Relaxed point defects in Cu2HgSiTe2Se2 (C2)

Each is one defect in a periodic cell, named by the atoms that it adds and removes. Nearby atoms may have rearranged, and its site needn't be the most stable one. Unless it was free, the lattice is the bulk crystal's, which may come from another functional.

One interstitial H atom (Cu12HHg6Se12Si6Te12, charge +1), loosely relaxed in r2SCAN+rVV10:
49
Lattice="-3.6692 8.8982 -5.2832 3.6692 8.8982 5.2832 5.3229 0 -10.552" pbc="T T T"
Se 2.003 10.488 -13.673
Cu 2.848 5.89 -11.997
Cu 2.914 11.86 -11.919
Te 1.115 7.607 -11.253
Hg 5.323 8.929 -10.467
Hg 5.288 14.799 -10.464
Te 3.148 4.647 -9.779
Te 3.174 10.557 -9.764
Cu 1.416 8.848 -9.046
Se 5.902 7.28 -8.4
Se -0.419 10.266 -8.398
Se 5.907 13.21 -8.392
Si 3.986 6.108 -7.877
Si 3.982 12.04 -7.877
Si 3.878 0.132 -7.84
Se 2.072 7.29 -7.356
Se 2.095 13.263 -7.371
Cu 0.244 11.863 -6.757
Cu 0.246 5.872 -6.696
Cu 6.514 8.852 -6.711
Te 4.77 4.632 -5.971
Te -1.572 7.545 -6.009
Te 4.775 10.565 -5.981
Hg 2.649 8.9 -5.25
Hg 2.647 2.973 -5.215
Hg 2.661 14.811 -5.217
Te 0.525 4.633 -4.491
Te 6.845 7.606 -4.515
Te 0.553 10.65 -4.538
Cu -0.691 8.599 -3.91
Cu 5.086 5.901 -3.793
Cu 5.068 11.813 -3.792
H -2.329 9.351 -3.485
Se 3.244 7.313 -3.138
Se 3.244 13.223 -3.105
Si 1.344 0.177 -2.608
Si 1.364 6.099 -2.604
Si 1.332 12.047 -2.569
Se 5.697 10.278 -2.06
Se -0.578 13.24 -2.063
Se -0.555 7.256 -2.013
Cu 3.871 8.844 -1.414
Te 2.186 4.668 -0.691
Te 2.123 10.558 -0.693
Hg -0.084 3.16 -0.288
Te 4.209 7.598 0.78
Cu 2.446 5.898 1.528
Cu 2.431 11.819 1.491
Se 3.059 10.221 3.166

One interstitial H atom (Cu12HHg6Se12Si6Te12, charge -1), relaxed in r2SCAN+rVV10:
49
Lattice="-3.6692 8.8982 -5.2832 3.6692 8.8982 5.2832 5.3229 0 -10.552" pbc="T T T"
Se 2.447 10.258 -13.692
Cu 2.767 5.916 -11.966
Cu 2.934 11.813 -11.964
Te 1.107 7.772 -11.511
Te 3.218 4.58 -9.839
Te 3.187 10.537 -9.783
Cu 1.399 8.769 -9.204
Se 5.891 7.265 -8.491
Si 3.903 0.549 -8.441
Se -0.407 10.217 -8.442
Se 5.936 13.201 -8.41
Si 3.994 6.06 -7.953
Si 4.019 12.012 -7.904
Se 2.089 7.269 -7.451
Se 2.121 13.198 -7.351
Cu 0.251 5.882 -6.726
Cu 6.547 8.775 -6.745
Cu 0.276 11.774 -6.749
Te 4.784 4.6 -6.023
Te -1.503 7.599 -6.004
Te 4.831 10.559 -5.992
Hg 2.729 8.845 -5.354
Hg 2.676 2.891 -5.308
Hg 2.832 14.984 -5.344
Te 6.852 7.456 -4.587
Te 0.623 10.534 -4.551
Te 0.563 4.593 -4.545
H 7.265 10.341 -4.324
Cu 5.083 5.805 -3.783
Cu -1.092 8.807 -3.791
Cu 5.043 11.839 -3.747
Se 3.258 7.28 -3.177
Se 3.223 13.288 -3.188
Si 1.363 6.075 -2.655
Si 1.371 12.037 -2.652
Si 1.327 0.163 -2.628
Se -0.571 7.208 -2.109
Se 5.636 10.236 -2.074
Se -0.548 13.202 -2.103
Cu 3.837 8.795 -1.405
Te 2.235 4.65 -0.76
Te 2.118 10.563 -0.722
Hg -0.031 8.887 -0.053
Hg 0.069 14.797 0.014
Hg 0.181 2.99 0.094
Te 4.211 7.554 0.783
Cu 2.438 5.856 1.497
Cu 2.466 11.78 1.503
Se 3.104 10.245 3.232

One Se vacancy (Cu16Hg8Se15Si8Te16), relaxed in r2SCAN+rVV10:
63
Lattice="0 -11.8642 0 -9.9999 5.9321 -5.2903 5.3229 -5.9321 -10.552" pbc="T T T"
Cu -2.293 -5.965 -14.542
Hg -3.976 -10.255 -13.828
Se -4.094 -4.569 -13.72
Se -1.469 -7.407 -12.755
Se -1.559 -1.574 -12.677
Cu -3.465 -2.949 -12.067
Cu -3.196 -8.624 -11.804
Te -5.255 -1.271 -11.36
Te 1.216 -10.251 -11.314
Te -5.247 -7.25 -11.315
Te 1.156 -4.246 -11.312
Hg 5.305 -8.964 -10.559
Hg -0.939 -11.85 -10.539
Hg -0.986 -5.842 -10.54
Te 3.171 -7.237 -9.891
Te -3.161 -4.229 -9.863
Te 3.532 -13.365 -9.843
Te -3.098 -10.21 -9.845
Cu 1.523 -14.758 -9.152
Cu -4.937 -0.009 -9.164
Cu 1.414 -8.957 -9.129
Cu -4.917 -5.958 -9.131
Se -0.424 -7.517 -8.47
Se -6.75 -4.561 -8.427
Se -0.393 -1.591 -8.448
Se -6.756 1.385 -8.432
Si 3.989 -11.757 -8.006
Si 3.875 -5.777 -7.963
Si -2.345 -2.762 -7.952
Si -2.327 -8.723 -7.912
Si -8.632 0.125 -7.88
Se 2.123 -10.498 -7.428
Se -4.231 -7.501 -7.42
Se 2.017 -4.534 -7.431
Se -4.257 -1.542 -7.441
Cu 0.249 -11.863 -6.761
Cu -6.101 -8.881 -6.754
Cu -6.182 -2.844 -6.812
Cu 0.177 -5.945 -6.746
Te -1.516 -10.175 -5.996
Te -7.925 -7.222 -6.031
Te -1.572 -4.234 -6.029
Te -8.141 -1.442 -6.021
Hg 2.625 -8.945 -5.261
Hg -3.666 0.033 -5.308
Hg -3.659 -5.957 -5.244
Hg 2.632 -2.998 -5.246
Te 0.553 -13.126 -4.552
Te 0.557 -7.208 -4.562
Te -5.743 -4.148 -4.621
Te -5.809 1.665 -4.59
Cu -7.227 -6.014 -3.928
Cu -1.2 -2.97 -3.831
Cu -1.157 -8.952 -3.747
Se -3.058 -7.535 -3.161
Se -3.045 -1.559 -3.181
Si -4.979 -8.739 -2.679
Si 1.275 -11.625 -2.625
Si -4.923 -2.783 -2.628
Se -0.556 -4.568 -2.161
Se -0.466 -10.358 -1.94
Cu -2.324 0.054 -1.528
Cu -2.305 -6.07 -1.379

One interstitial Li atom (Cu12Hg6LiSe12Si6Te12, charge -1), relaxed in r2SCAN+rVV10:
49
Lattice="-3.6692 8.8982 -5.2832 3.6692 8.8982 5.2832 5.3229 0 -10.552" pbc="T T T"
Se 2.273 10.309 -13.708
Cu 2.834 5.929 -12.08
Cu 2.905 11.828 -11.971
Te 0.948 7.496 -11.368
Hg 5.329 14.867 -10.527
Te 3.303 10.312 -9.97
Te 3.178 4.728 -9.861
Cu 1.362 8.795 -9.21
Se 5.876 13.198 -8.469
Se 5.963 7.328 -8.364
Se -0.432 10.252 -8.363
Se 1.905 12.799 -8.209
Si 3.984 11.896 -8.118
Si 4.014 6.147 -7.96
Si 4.044 0.209 -7.883
Se 2.107 7.36 -7.401
Cu 6.532 8.986 -6.712
Cu 0.289 11.872 -6.671
Cu 0.304 6.002 -6.547
Te 4.795 4.699 -6.066
Te -1.551 7.677 -5.961
Te 4.75 10.674 -6.01
Hg 2.147 14.123 -5.703
Hg 2.765 2.937 -5.249
Hg 2.703 8.925 -5.245
Te 0.64 4.613 -4.464
Te 6.901 7.69 -4.549
Te 0.615 10.636 -4.481
Cu 5.114 6.051 -3.855
Cu -1.162 8.941 -3.785
Cu 5.152 11.895 -3.786
Li 3.123 15.648 -3.764
Se 3.273 7.357 -3.092
Se 3.363 13.21 -2.861
Si 1.251 0.291 -2.56
Si 1.395 6.102 -2.584
Si 1.428 12.062 -2.51
Se -0.572 7.245 -2.184
Se 5.8 10.303 -2.12
Se -0.533 13.223 -2.058
Cu 4.018 8.869 -1.372
Te 2.186 10.515 -0.665
Te 2.233 4.715 -0.636
Hg 0.125 8.739 -0.069
Hg 0.066 3.111 0.095
Te 4.293 7.686 0.88
Cu 2.46 11.856 1.476
Cu 2.531 5.966 1.585
Se 3.065 10.42 3.289

One interstitial Li atom (Cu24Hg12LiSe24Si12Te24, charge +1), relaxed in r2SCAN+rVV10:
97
Lattice="-1.0077 8.8982 -10.5592 12.6613 -5.9321 0.0143 -7.3384 -5.9321 -10.5663" pbc="T T T"
Cu -5.993 2.863 -19.65
Cu 0.41 -0.047 -19.644
Se 4.89 -1.591 -18.993
Se -1.42 1.366 -18.973
Si 2.996 -2.806 -18.467
Si -3.334 0.165 -18.464
Se 1.078 -1.619 -17.959
Se -5.248 1.353 -17.951
Cu -0.779 -3.008 -17.315
Cu -7.103 -0.044 -17.305
Te 3.797 -4.277 -16.565
Te -2.54 -1.313 -16.567
Hg 1.63 0.026 -15.891
Hg -4.714 2.967 -15.844
Te -0.476 -4.283 -15.121
Te -6.807 -1.302 -15.103
Te 5.843 -1.295 -15.091
Te -0.48 1.666 -15.086
Cu 4.096 -3.012 -14.37
Cu -2.278 -0.01 -14.391
Cu 4.075 2.937 -14.362
Cu -2.245 5.897 -14.349
Se 2.242 -7.53 -13.729
Se -4.088 -4.554 -13.716
Se 2.259 -1.584 -13.748
Se -4.104 1.379 -13.712
Se 8.573 1.376 -13.708
Se 2.235 4.356 -13.735
Si 0.38 -2.809 -13.254
Si 6.669 -5.774 -13.182
Si 6.668 0.174 -13.193
Si 0.341 3.153 -13.202
Se 4.758 -4.578 -12.673
Se -1.543 -1.595 -12.694
Se 4.752 1.363 -12.682
Se -1.581 4.317 -12.665
Cu 2.967 -6.033 -12.015
Cu -3.433 -3.001 -12.005
Cu 2.916 -0.047 -12.027
Cu -3.45 2.944 -12.018
Te 1.157 -4.309 -11.32
Te -5.201 -1.307 -11.282
Te 7.446 -1.294 -11.283
Te 1.187 1.694 -11.307
Hg 5.309 -8.899 -10.577
Hg -1.029 -6.018 -10.562
Hg 5.306 -2.953 -10.572
Li -1.007 -2.809 -10.553
Hg -1.027 0.243 -10.593
Hg 5.3 2.986 -10.576
Hg -1.038 5.95 -10.562
Te 3.193 -7.248 -9.801
Te -3.169 -4.303 -9.777
Te 3.183 -1.303 -9.82
Te -3.205 1.696 -9.797
Te 9.506 1.669 -9.805
Te 3.191 4.649 -9.811
Cu 7.723 -5.976 -9.065
Cu 1.411 -2.997 -9.097
Cu 7.743 -0.035 -9.081
Cu 1.429 2.943 -9.087
Se 5.897 1.375 -8.451
Se 5.891 -4.551 -8.433
Se -0.465 -1.572 -8.427
Se -0.425 4.334 -8.445
Si 3.997 -5.76 -7.91
Si 10.329 -2.783 -7.89
Si 4.003 0.168 -7.916
Si -2.368 -2.803 -7.848
Se 8.394 -7.53 -7.362
Se 2.075 -4.572 -7.404
Se 8.408 -1.601 -7.388
Se 2.096 1.371 -7.402
Cu 6.542 -8.933 -6.726
Cu 0.234 -5.965 -6.723
Cu 6.557 -2.997 -6.732
Cu 0.258 -0.002 -6.716
Te 4.79 -7.223 -6.002
Te -1.541 -4.286 -5.977
Te 4.794 -1.298 -6.006
Te -1.539 1.665 -6.01
Hg 2.64 -2.943 -5.309
Hg 8.995 0.005 -5.291
Hg 2.646 2.975 -5.285
Hg 8.973 -5.9 -5.249
Te 6.843 -4.255 -4.53
Te 0.525 -1.299 -4.536
Cu 11.431 -3.006 -3.794
Cu 5.083 -0.033 -3.808
Si 7.681 -2.801 -2.63
Si 1.345 0.17 -2.635
Se 12.089 -4.578 -2.109
Se 5.751 -1.614 -2.132
Cu 3.903 -3.004 -1.459
Cu 10.234 -5.964 -1.446
Te 8.465 -4.266 -0.721
Te 2.126 -1.318 -0.74

One interstitial Na atom (Cu12Hg6NaSe12Si6Te12, charge -1), loosely relaxed in r2SCAN+rVV10:
49
Lattice="-3.6692 8.8982 -5.2832 3.6692 8.8982 5.2832 5.3229 0 -10.552" pbc="T T T"
Se 2.293 10.327 -13.735
Cu 2.897 5.877 -12.043
Cu 2.872 11.82 -11.962
Te 1.133 7.593 -11.384
Hg 5.331 14.838 -10.527
Te 3.409 10.333 -9.966
Te 3.189 4.689 -9.82
Cu 1.541 8.844 -9.17
Se 5.911 7.299 -8.352
Se -0.467 10.17 -8.379
Se 5.892 13.2 -8.443
Si 4.029 11.878 -8.072
Se 1.91 12.675 -8.14
Si 4.082 0.215 -7.912
Si 3.98 6.12 -7.914
Se 2.066 7.314 -7.362
Cu 6.534 8.935 -6.692
Cu 0.258 11.744 -6.681
Cu 0.269 5.834 -6.573
Hg 2.034 14.669 -6.08
Te 4.801 4.694 -6.012
Te -1.544 7.639 -5.952
Te 4.769 10.634 -5.989
Hg 2.677 8.944 -5.275
Hg 2.782 2.901 -5.245
Te 0.634 4.549 -4.451
Te 6.902 7.641 -4.523
Te 0.578 10.596 -4.464
Cu -1.179 8.884 -3.757
Cu 5.129 11.877 -3.767
Cu 5.17 5.975 -3.724
Na 3.065 15.935 -3.71
Se 3.285 7.353 -3.157
Se 3.277 13.249 -3.092
Si 1.43 6.088 -2.62
Si 1.409 12.077 -2.559
Si 1.172 0.299 -2.5
Se -0.53 7.21 -2.165
Se 5.818 10.276 -2.118
Se -0.555 13.208 -2.05
Cu 4.005 8.857 -1.438
Te 2.344 4.725 -0.676
Te 2.214 10.573 -0.712
Hg 0.196 8.734 -0.085
Hg 0.169 3.209 0.113
Te 3.976 7.832 0.933
Cu 2.438 11.813 1.51
Cu 2.454 5.891 1.607
Se 3.035 10.462 3.39

One interstitial Na atom (Cu12Hg6NaSe12Si6Te12, atomic moments summing to 0.7 μB), loosely relaxed in r2SCAN+rVV10:
49
Lattice="-3.6692 8.8982 -5.2832 3.6692 8.8982 5.2832 5.3229 0 -10.552" pbc="T T T"
Se 2.31 10.345 -13.774
Cu 2.895 5.821 -12.007
Cu 2.884 11.802 -11.976
Te 1.281 7.691 -11.357
Te 3.172 4.638 -9.776
Te 3.31 10.488 -9.843
Cu 1.557 8.872 -9.046
Se 5.904 7.248 -8.401
Se -0.443 10.191 -8.433
Se 5.922 13.187 -8.435
Si 4.102 0.248 -7.956
Si 3.984 6.088 -7.878
Si 4.035 11.962 -7.933
Se 2.085 13.018 -7.459
Se 2.057 7.254 -7.332
Cu 6.56 8.849 -6.739
Cu 0.205 11.715 -6.719
Cu 0.24 5.744 -6.623
Hg 2.197 15.647 -6.559
Te 4.818 4.633 -5.977
Te -1.495 7.606 -5.96
Te 4.825 10.551 -5.985
Hg 2.712 2.95 -5.263
Hg 2.635 8.998 -5.307
Te 0.548 4.535 -4.458
Te 6.931 7.612 -4.545
Te 0.521 10.574 -4.47
Cu 5.157 5.896 -3.772
Cu 5.092 11.811 -3.775
Cu -1.191 8.84 -3.743
Na 3.159 15.864 -3.735
Se 3.21 7.316 -3.255
Se 3.234 13.201 -3.176
Si 1.36 6.094 -2.643
Si 1.397 12.022 -2.575
Si 1.241 0.244 -2.514
Se -0.567 7.23 -2.097
Se 5.813 10.259 -2.108
Se -0.54 13.168 -2.027
Cu 4.014 8.734 -1.448
Te 2.269 4.685 -0.735
Te 2.213 10.494 -0.728
Hg 0.091 3.173 0.043
Hg 0.101 8.829 -0.02
Hg 0.053 14.818 0.014
Te 4.013 7.673 0.954
Cu 2.412 11.737 1.493
Cu 2.411 5.772 1.573
Se 3.065 10.37 3.339

One interstitial Na atom (Cu24Hg12NaSe24Si12Te24, charge +1), relaxed in r2SCAN+rVV10:
97
Lattice="-1.0077 8.8982 -10.5592 12.6613 -5.9321 0.0143 -7.3384 -5.9321 -10.5663" pbc="T T T"
Cu 0.37 -0.001 -19.64
Cu -5.951 2.912 -19.649
Se 4.883 -1.588 -18.998
Se -1.475 1.422 -19.039
Si 2.984 -2.798 -18.475
Si -3.327 0.186 -18.471
Se 1.061 -1.608 -17.985
Se -5.269 1.345 -17.968
Cu -0.782 -2.995 -17.298
Cu -7.128 -0.037 -17.304
Cu -0.737 2.819 -17.139
Te 3.776 -4.265 -16.566
Te -2.55 -1.304 -16.569
Hg 1.629 0.006 -15.899
Hg -4.746 2.927 -15.856
Te -0.486 -4.269 -15.104
Te -6.826 -1.301 -15.109
Te 5.842 -1.299 -15.087
Te -0.49 1.587 -14.997
Cu 4.074 -3.001 -14.37
Cu 4.083 2.919 -14.376
Cu -2.312 -0.085 -14.344
Cu -2.238 5.904 -14.319
Se 2.228 -7.523 -13.746
Se -4.11 -4.556 -13.74
Se 2.235 -1.574 -13.744
Se -4.112 1.373 -13.714
Se 8.57 1.376 -13.695
Se 2.224 4.305 -13.732
Si 6.652 -5.775 -13.19
Si 0.336 -2.771 -13.227
Si 6.668 0.164 -13.188
Si 0.327 3.123 -13.161
Se 4.733 -4.583 -12.69
Se -1.587 -1.626 -12.656
Se 4.763 1.372 -12.683
Se -1.582 4.317 -12.657
Cu 2.884 0.007 -12.073
Cu 2.893 -5.988 -12.025
Cu -3.455 -3.009 -12.033
Cu -3.439 2.924 -12.011
Cu 2.811 5.828 -11.993
Te 1.15 -4.243 -11.325
Te -5.217 -1.309 -11.298
Te 7.471 -1.295 -11.279
Te 1.137 1.665 -11.259
Hg -1.205 -5.851 -11.146
Hg 5.304 -8.894 -10.575
Hg 5.345 -2.978 -10.601
Hg -1.013 0.018 -10.582
Hg 5.299 2.985 -10.573
Hg -1.034 5.947 -10.553
Te 3.272 -1.238 -9.882
Te 3.178 -7.239 -9.82
Te -3.2 -4.253 -9.81
Te -3.138 1.655 -9.819
Te 9.502 1.669 -9.807
Te 3.183 4.625 -9.788
Cu 7.733 -5.953 -9.1
Cu 1.641 -2.936 -9.077
Cu 7.744 -0.033 -9.079
Cu 1.417 2.926 -9.061
Na -0.383 -4.649 -8.726
Se 5.892 -4.552 -8.45
Se -0.42 -1.625 -8.448
Se 5.911 1.39 -8.441
Se -0.431 4.337 -8.441
Si 4.011 -5.78 -7.924
Si 10.338 -2.808 -7.905
Si -2.386 -2.741 -7.855
Si 4.015 0.185 -7.925
Se 8.365 -7.505 -7.379
Se 8.42 -1.617 -7.405
Se 2.088 1.34 -7.395
Se 2.125 -4.57 -7.329
Cu 0.242 -0.061 -6.751
Cu 6.54 -8.944 -6.725
Cu 6.576 -3.01 -6.748
Te 4.786 -7.241 -6.009
Te 4.808 -1.31 -6.049
Te -1.516 1.65 -6.018
Te -1.578 -4.273 -5.946
Hg 9.027 -5.925 -5.256
Hg 8.97 0.014 -5.319
Hg 2.633 2.988 -5.308
Hg 2.669 -2.888 -5.211
Te 6.867 -4.303 -4.571
Te 0.505 -1.292 -4.529
Cu 5.055 -0.023 -3.865
Cu 11.418 -3.007 -3.806
Si 7.706 -2.852 -2.678
Si 1.332 0.172 -2.631
Se 5.667 -1.767 -2.303
Se 12.079 -4.57 -2.11
Cu 10.229 -5.957 -1.438
Te 8.461 -4.26 -0.717
Te 2.123 -1.304 -0.729

One interstitial O atom (Cu12Hg6OSe12Si6Te12, charge -2), loosely relaxed in r2SCAN+rVV10:
49
Lattice="-3.6692 8.8982 -5.2832 3.6692 8.8982 5.2832 5.3229 0 -10.552" pbc="T T T"
Se 2.203 10.214 -13.683
Cu 2.731 11.945 -12.081
Cu 2.865 5.854 -12.039
Te 1.115 7.618 -11.331
Hg 5.196 14.795 -10.563
Hg 5.321 2.951 -10.483
Hg 5.36 8.875 -10.354
Te 3.14 4.543 -9.87
Te 3.17 10.737 -9.887
O 3.456 7.658 -9.565
Cu 1.737 8.782 -9.042
Se -0.33 10.134 -8.468
Se 5.868 13.226 -8.46
Si 3.821 6.557 -8.413
Se 6.103 7.21 -8.32
Si 3.919 0.132 -7.927
Si 3.931 12.072 -7.945
Se 2.039 13.263 -7.382
Se 1.891 7.191 -7.19
Cu 0.215 11.766 -6.792
Cu 6.561 8.895 -6.719
Cu 0.062 5.766 -6.63
Te 4.671 4.789 -6.224
Te -1.632 7.569 -5.973
Te 4.721 10.551 -6.05
Hg 2.634 8.846 -5.266
Hg 2.71 14.856 -5.297
Hg 2.878 3.011 -5.197
Te 6.772 7.593 -4.55
Te 0.53 4.518 -4.481
Te 0.503 10.541 -4.547
Cu 5.022 5.797 -3.919
Cu -1.245 8.821 -3.784
Cu 5.049 11.772 -3.821
Se 3.201 13.196 -3.16
Se 3.226 7.247 -3.128
Si 1.353 0.173 -2.627
Si 1.287 6.079 -2.647
Si 1.306 11.995 -2.64
Se -0.571 7.274 -2.083
Se 5.725 10.263 -2.087
Se -0.595 13.188 -2.148
Cu 3.881 8.854 -1.46
Te 2.126 4.583 -0.765
Te 2.089 10.53 -0.732
Te 4.23 7.613 0.74
Cu 2.537 5.834 1.4
Cu 2.377 11.773 1.487
Se 3.103 10.259 3.193

One interstitial O atom (Cu12Hg6OSe12Si6Te12), loosely relaxed in r2SCAN+rVV10:
49
Lattice="-3.6692 8.8982 -5.2832 3.6692 8.8982 5.2832 5.3229 0 -10.552" pbc="T T T"
Se 2.296 10.133 -13.8
Cu 2.864 11.748 -12.118
Cu 2.903 5.844 -11.952
Te 1.119 7.555 -11.331
Hg 5.4 8.961 -10.416
Te 3.17 10.55 -9.863
Te 3.222 4.528 -9.82
Cu 1.377 8.858 -9.171
Se -0.492 10.262 -8.515
Se 5.935 7.228 -8.423
Se 5.797 13.231 -8.367
Si 4.025 0.097 -7.983
Si 4.008 6.05 -7.965
Si 3.925 11.985 -7.914
Se 2.104 7.265 -7.493
Se 2.032 13.202 -7.435
Cu 0.388 5.718 -6.931
Cu 6.565 8.898 -6.805
Cu 0.208 11.767 -6.791
O -2.413 8.657 -6.502
Te 4.792 4.581 -6.056
Te 4.718 10.473 -6.045
Te -1.251 7.194 -5.703
Hg 2.669 2.908 -5.397
Hg 2.602 8.787 -5.273
Hg 2.632 14.823 -5.335
Te 6.944 7.572 -4.654
Te 0.534 4.65 -4.561
Te 0.47 10.474 -4.601
Cu 5.172 5.887 -3.898
Cu 5.101 11.732 -3.876
Cu -1.092 8.682 -3.647
Se 3.224 13.119 -3.283
Se 3.268 7.219 -3.174
Si 1.161 0.358 -2.713
Si 1.295 11.968 -2.721
Si 1.353 6.061 -2.593
Se 5.756 10.171 -2.185
Se -0.597 13.168 -2.169
Se -0.5 7.224 -1.89
Cu 3.913 8.779 -1.474
Te 2.162 10.556 -0.815
Te 2.127 4.544 -0.74
Hg -0.01 2.823 -0.086
Hg 0.058 14.713 -0.024
Te 4.195 7.588 0.762
Cu 2.285 11.985 1.273
Cu 2.436 5.843 1.412
Se 2.903 10.44 2.941

One interstitial O atom (Cu12Hg6OSe12Si6Te12, charge +2), loosely relaxed in r2SCAN+rVV10:
49
Lattice="-3.6692 8.8982 -5.2832 3.6692 8.8982 5.2832 5.3229 0 -10.552" pbc="T T T"
Se 2.193 10.235 -13.723
Cu 2.826 5.909 -12.012
Cu 2.854 11.746 -11.974
Te 1.075 7.591 -11.236
Hg 5.201 14.641 -10.666
Hg 5.287 2.892 -10.588
Hg 5.249 8.813 -10.542
Te 3.212 4.619 -9.851
Te 3.134 10.483 -9.775
Cu 1.304 8.817 -8.974
Se -0.526 10.288 -8.454
Se 5.979 7.279 -8.429
Se 5.797 13.278 -8.444
Si 3.959 0.121 -7.897
Si 4.095 6.029 -7.939
Si 3.927 12.012 -7.909
Se 2.203 7.215 -7.408
Se 2.034 13.247 -7.375
O -0.614 7.315 -7.299
Cu 0.37 5.749 -6.801
Cu 0.155 11.858 -6.801
Cu 6.545 8.888 -6.736
Te 4.807 4.584 -5.997
Te -1.918 7.799 -5.969
Te 4.771 10.568 -6
Hg 2.631 2.95 -5.33
Hg 2.702 8.825 -5.312
Hg 2.68 14.766 -5.195
Te 0.54 10.505 -4.657
Te 0.495 4.629 -4.59
Te 6.868 7.593 -4.567
Cu 5.112 5.893 -3.823
Cu -1.216 8.9 -3.793
Cu 5.146 11.806 -3.813
Se 3.237 7.274 -3.169
Se 3.231 13.102 -3.171
Si 1.311 6.089 -2.673
Si 1.31 11.903 -2.703
Se -0.618 13.109 -2.209
Se -0.625 7.271 -2.147
Se 5.708 10.223 -2.121
Cu 3.844 8.84 -1.45
Te 2.064 4.62 -0.743
Te 2.043 10.501 -0.745
Te 4.209 7.577 0.714
Cu 2.276 11.94 1.321
Cu 2.474 5.877 1.442
Si 4.807 9.188 2.56
Se 2.92 10.4 3.033

One interstitial O atom (Cu12Hg6OSe12Si6Te12, charge -1, atomic moments summing to 0.8 μB), loosely relaxed in r2SCAN+rVV10:
49
Lattice="-3.6692 8.8982 -5.2832 3.6692 8.8982 5.2832 5.3229 0 -10.552" pbc="T T T"
Se 2.218 10.279 -13.741
Cu 2.855 5.92 -12.105
Cu 2.783 11.821 -12.013
Te 1.117 7.63 -11.33
Te 3.248 4.646 -9.927
Te 3.153 10.563 -9.838
Cu 1.397 8.845 -9.086
Se 5.791 7.312 -8.485
Se -0.426 10.323 -8.474
Se 5.881 13.252 -8.515
Si 3.988 0.182 -7.957
Si 4.005 12.058 -7.962
Si 3.895 6.087 -7.947
Se 2.07 13.224 -7.453
Se 1.922 7.226 -7.401
Cu -0.081 5.807 -6.91
Cu 6.56 8.838 -6.811
Cu 0.262 11.787 -6.689
Te 4.74 10.476 -6.127
Te 4.716 4.659 -6.031
Te -1.541 7.814 -5.947
Hg 2.649 14.862 -5.36
Hg 2.582 2.99 -5.289
Hg 2.437 8.994 -5.311
Te 6.867 7.618 -4.579
Te 0.528 4.69 -4.524
Te 0.605 10.794 -4.377
Cu 5.292 11.698 -3.988
Cu 5.1 5.92 -3.845
Cu -1.094 9.031 -3.757
Se 3.446 13.123 -3.493
Se 3.247 7.333 -3.221
Si 1.365 6.134 -2.652
Si 1.346 0.24 -2.634
Si 1.502 12.526 -2.277
Se -0.576 7.31 -2.155
Se -0.78 13.22 -2.218
Se 5.749 10.254 -2.138
Cu 3.885 8.837 -1.475
O 1.924 13.706 -1.201
Te 2.183 4.677 -0.763
Te 2.158 10.56 -0.736
Hg -0.043 14.855 -0.197
Hg -0.005 8.958 -0.077
Hg 0.091 2.972 -0.045
Te 4.21 7.618 0.76
Cu 2.36 5.962 1.427
Cu 2.444 11.837 1.442
Se 3.072 10.285 3.147

One interstitial O atom (Cu12Hg6OSe12Si6Te12, charge +1, atomic moments summing to 0.8 μB), loosely relaxed in r2SCAN+rVV10:
49
Lattice="-3.6692 8.8982 -5.2832 3.6692 8.8982 5.2832 5.3229 0 -10.552" pbc="T T T"
Se 2.187 10.25 -13.728
Cu 2.841 5.903 -12.009
Cu 2.855 11.744 -11.976
Te 1.091 7.595 -11.254
Hg 5.182 14.617 -10.655
Hg 5.28 2.924 -10.591
Hg 5.256 8.832 -10.54
Te 3.198 4.62 -9.841
Te 3.136 10.495 -9.774
Cu 1.322 8.816 -9
Se 5.966 7.264 -8.437
Se -0.517 10.271 -8.445
Se 5.812 13.258 -8.432
Si 3.963 0.128 -7.904
Si 4.08 6.041 -7.935
Si 3.927 12.021 -7.907
Se 2.203 7.236 -7.407
Se 2.039 13.246 -7.385
O -0.609 7.3 -7.264
Cu 0.402 5.729 -6.804
Cu 6.541 8.876 -6.751
Cu 0.165 11.852 -6.803
Te 4.801 4.584 -6
Te -1.94 7.775 -5.959
Te 4.773 10.564 -6.01
Hg 2.634 2.946 -5.313
Hg 2.693 8.833 -5.294
Hg 2.666 14.792 -5.201
Te 0.495 4.633 -4.578
Te 6.864 7.599 -4.567
Te 0.531 10.512 -4.65
Cu 5.106 5.895 -3.831
Cu -1.235 8.901 -3.807
Cu 5.139 11.793 -3.815
Se 3.232 7.268 -3.163
Se 3.228 13.102 -3.181
Si 1.302 6.1 -2.666
Si 1.309 11.917 -2.7
Se -0.625 7.282 -2.151
Se -0.627 13.107 -2.224
Se 5.716 10.221 -2.118
Cu 3.85 8.836 -1.455
Te 2.071 4.62 -0.763
Te 2.059 10.509 -0.753
Te 4.196 7.585 0.726
Cu 2.296 11.921 1.333
Cu 2.458 5.865 1.421
Si 4.821 9.187 2.571
Se 2.932 10.389 3.048

One interstitial S atom (Cu12Hg6SSe12Si6Te12, charge -2), relaxed in r2SCAN+rVV10:
49
Lattice="-3.6692 8.8982 -5.2832 3.6692 8.8982 5.2832 5.3229 0 -10.552" pbc="T T T"
Se 2.189 10.172 -13.637
Cu 3.209 5.599 -12.188
Cu 2.799 11.846 -12.042
Te 1.363 7.19 -11.529
S -0.103 9.801 -10.921
Hg 5.238 8.98 -10.468
Hg 5.195 14.722 -10.529
Te 3.297 4.606 -9.821
Te 3.082 10.584 -9.839
Cu 1.259 8.739 -9.398
Se 5.95 13.054 -8.535
Se 5.899 7.4 -8.385
Se -0.397 10.227 -7.955
Si 3.979 11.99 -7.964
Si 4.011 6.146 -7.925
Si 3.841 0.213 -7.658
Si -2.285 9.077 -7.75
Se 2.076 7.356 -7.494
Se 2.088 13.24 -7.432
Cu 0.277 5.994 -6.684
Cu 6.479 8.88 -6.582
Cu 0.268 11.991 -6.518
Te 4.669 4.643 -6.067
Te 4.724 10.664 -5.988
Te -1.631 7.493 -5.909
Hg 2.271 2.949 -5.539
Hg 2.687 8.833 -5.29
Hg 2.722 14.887 -5.325
Te 0.44 4.649 -4.496
Te 6.909 7.535 -4.487
Te 0.579 10.543 -4.46
Cu 5.097 5.869 -3.893
Cu -1.25 8.859 -3.804
Cu 4.978 12.139 -3.831
Se 3.248 7.226 -3.133
Se 3.113 13.355 -3.076
Se 5.384 10.015 -2.879
Si 1.368 6.062 -2.596
Si 1.295 12.03 -2.568
Se -0.651 13.197 -2.155
Se -0.495 7.299 -2.102
Cu 3.924 8.832 -1.432
Te 2.124 10.49 -0.74
Te 2.091 4.677 -0.609
Hg 0.071 2.813 0.091
Te 4.288 7.659 0.797
Cu 2.468 6.03 1.532
Cu 2.495 11.653 1.459
Se 3.069 10.201 3.233
